Relaxed structures from a DFT study of Cu on Zn's site next to N on O's site in ZnO (P63mc)

They can include metastable forms, forms that only their symmetry keeps from distorting, and reference structures, such as a clean host or a free molecule. Many lattices were held, and may come from another functional. Learned potentials proposed many of the starting structures, and made any amorphous part.

A supercell with the defect (1 Cu, 1 N, 69 O and 69 Zn atoms, net moment 2 μB), relaxed in HSE06:
140
Lattice="0 11.2078 -5.2115 8.0885 -8.4059 -5.2115 -8.0885 -8.4059 -5.2115" pbc="T T T"
O -0.009 -9.337 -13.658
O 0.002 -3.735 -13.663
Zn -0.001 -7.47 -13.029
Zn -1.614 -4.666 -13.04
Zn 1.613 -4.666 -13.012
Zn -3.239 -1.866 -13.038
Zn -0.006 -1.87 -13.029
Zn 3.232 -1.868 -13.025
O 0.005 -13.075 -11.054
O -1.619 -10.274 -11.053
O 1.616 -10.275 -11.052
O 3.241 -7.479 -11.054
O -1.627 -4.662 -11.062
O -3.249 -1.86 -11.058
O -0.024 -1.853 -11.057
O -4.855 0.944 -11.059
O -1.625 0.946 -11.055
O -3.229 -7.467 -11.048
O -0.001 -7.474 -11.049
O 1.625 -4.685 -11.04
O 3.228 -1.871 -11.045
O 1.615 0.926 -11.046
O 4.856 0.928 -11.049
Zn 0.006 -14.944 -10.429
Zn -1.613 -12.142 -10.427
Zn 1.62 -12.141 -10.423
Zn -0.002 -9.341 -10.425
Zn -1.61 -6.526 -10.431
Zn 1.621 -6.543 -10.421
Zn -3.24 -3.726 -10.437
Cu -0.023 -3.736 -10.372
Zn 3.225 -3.742 -10.417
Zn -4.863 -0.923 -10.431
Zn -1.633 -0.924 -10.432
Zn 1.598 -0.949 -10.424
Zn 4.847 -0.941 -10.422
Zn -6.472 1.874 -10.425
Zn -3.24 1.881 -10.43
Zn -0.002 1.867 -10.428
Zn 3.235 1.855 -10.421
Zn 6.472 1.865 -10.425
N 0.065 -3.735 -8.552
O -4.845 -6.531 -8.451
O -6.468 -3.731 -8.451
O -3.236 -3.724 -8.453
O -4.868 -0.925 -8.452
O -1.651 -0.902 -8.451
O -3.246 1.883 -8.451
O -1.617 4.673 -8.451
O -1.621 -12.139 -8.449
O 1.615 -12.144 -8.445
O 3.242 -9.36 -8.444
O -3.232 -9.325 -8.449
O -0.001 -9.339 -8.445
O 1.647 -6.582 -8.442
O -1.6 -6.503 -8.445
O 4.866 -6.547 -8.445
O 3.253 -3.75 -8.437
O 6.478 -3.736 -8.447
O 1.588 -0.954 -8.438
O 4.84 -0.938 -8.442
O -6.477 1.874 -8.447
O -0.002 1.871 -8.448
O 3.229 1.857 -8.441
O 6.467 1.868 -8.444
O -4.86 4.673 -8.445
O 1.621 4.67 -8.45
O 4.852 4.669 -8.445
Zn 1.621 -4.704 -7.85
Zn -4.85 -10.268 -7.828
Zn -1.62 -10.273 -7.822
Zn 1.615 -10.277 -7.815
Zn 4.861 -10.283 -7.817
Zn -3.225 -7.459 -7.826
Zn 0.01 -7.472 -7.821
Zn 3.26 -7.495 -7.812
Zn -4.857 -4.665 -7.822
Zn 4.867 -4.68 -7.817
Zn -1.634 -4.645 -7.812
Zn -6.48 -1.864 -7.82
Zn -3.253 -1.852 -7.823
Zn -0.06 -1.873 -7.838
Zn 3.22 -1.881 -7.823
Zn 6.463 -1.868 -7.821
Zn -4.858 0.943 -7.82
Zn 1.608 0.923 -7.823
Zn 4.852 0.93 -7.817
Zn -1.629 0.958 -7.819
Zn -3.24 3.748 -7.817
Zn 0.002 3.739 -7.823
Zn 3.235 3.73 -7.824
Zn -1.612 6.539 -7.819
Zn 1.622 6.539 -7.826
O -1.608 -4.66 -5.852
O 1.629 -4.68 -5.854
O -0.007 -1.869 -5.857
O -6.465 -7.469 -5.848
O -3.231 -7.458 -5.847
O 0.003 -7.471 -5.841
O 3.245 -7.484 -5.833
O 6.478 -7.476 -5.841
O -4.848 -4.666 -5.844
O 4.861 -4.676 -5.838
O -3.236 -1.869 -5.844
O 3.235 -1.868 -5.842
O -1.617 0.937 -5.84
O 1.618 0.933 -5.843
O -3.235 3.738 -5.839
O 0 3.738 -5.844
O 3.234 3.738 -5.843
O -1.62 6.539 -5.841
O 1.612 6.541 -5.846
O 0.002 9.341 -5.843
Zn -4.853 -6.534 -5.212
Zn -1.61 -6.534 -5.216
Zn 1.627 -6.543 -5.22
Zn 4.859 -6.543 -5.214
Zn -3.233 -3.732 -5.211
Zn 0.021 -3.736 -5.223
Zn 3.24 -3.74 -5.225
Zn -4.855 -0.936 -5.212
Zn -1.621 -0.931 -5.216
Zn 1.613 -0.937 -5.226
Zn 4.852 -0.933 -5.218
Zn -3.238 1.87 -5.213
Zn 0.001 1.87 -5.217
Zn 3.236 1.869 -5.22
Zn -1.618 4.67 -5.214
Zn 1.617 4.674 -5.219
Zn -0.003 7.474 -5.214
O -3.234 -3.744 -3.235
O 0.003 -3.736 -3.244
O 3.236 -3.73 -3.243
O -1.614 -0.939 -3.237
O 1.618 -0.932 -3.245
O 0.008 1.869 -3.237
Zn 0.006 -1.869 -2.611
Zn -1.605 0.929 -2.609
Zn 1.627 0.934 -2.615
Zn 0.005 3.737 -2.61
